Relaxed crystal structures

K2Pb(SO4)2 (R-3m), relaxed in r2SCAN:
{"group": "R-3m", "cell": {"a": 5.495, "c": 20.831}, "sites": [["K", "6c", 0, 0, 0.2019], ["Pb", "3a", 0, 0, 0], ["S", "6c", 0, 0, 0.4022], ["O", "6c", 0, 0, 0.3315], ["O", "18h", 0.1471, 0.8529, 0.5734]]}

Tl2Pb(SeO4)2 (R-3m), relaxed in r2SCAN:
{"group": "R-3m", "cell": {"a": 5.781, "c": 22.23}, "sites": [["Tl", "6c", 0, 0, 0.2019], ["Pb", "3a", 0, 0, 0], ["Se", "6c", 0, 0, 0.3955], ["O", "6c", 0, 0, 0.3217], ["O", "18h", 0.1556, 0.8444, 0.5793]]}

Ba2PbV2O8 (R-3m), relaxed in r2SCAN:
{"group": "R-3m", "cell": {"a": 5.772, "c": 21.001}, "sites": [["Ba", "6c", 0, 0, 0.2037], ["Pb", "3a", 0, 0, 0], ["V", "6c", 0, 0, 0.4038], ["O", "6c", 0, 0, 0.3239], ["O", "18h", 0.1624, 0.8376, 0.5689]]}

Tl2Ba(SeO4)2 (R-3m), relaxed in r2SCAN:
{"group": "R-3m", "cell": {"a": 5.84, "c": 22.489}, "sites": [["Tl", "6c", 0, 0, 0.2015], ["Ba", "3a", 0, 0, 0], ["Se", "6c", 0, 0, 0.4017], ["O", "6c", 0, 0, 0.3282], ["O", "18h", 0.154, 0.846, 0.5739]]}

RaBa2Mn2O8 (R-3m), relaxed in r2SCAN:
{"group": "R-3m", "cell": {"a": 5.748, "c": 21.599}, "sites": [["Ba", "6c", 0, 0, 0.2074], ["Ra", "3a", 0, 0, 0], ["Mn", "6c", 0, 0, 0.4089], ["O", "6c", 0, 0, 0.3312], ["O", "18h", 0.1596, 0.8404, 0.564]]}

Ba3(AsO4)2 (R-3m), relaxed in PBEsol:
{"group": "R-3m", "cell": {"a": 5.744, "c": 21.131}, "sites": [["Ba", "6c", 0, 0, 0.206], ["Ba", "3a", 0, 0, 0], ["As", "6c", 0, 0, 0.4071], ["O", "6c", 0, 0, 0.3269], ["O", "18h", 0.1616, 0.8384, 0.5656]]}

RaBa2Mn2O8 (R-3m), relaxed in PBEsol:
{"group": "R-3m", "cell": {"a": 5.691, "c": 21.396}, "sites": [["Ba", "6c", 0, 0, 0.2073], ["Ra", "3a", 0, 0, 0], ["Mn", "6c", 0, 0, 0.4087], ["O", "6c", 0, 0, 0.3303], ["O", "18h", 0.161, 0.839, 0.5637]]}
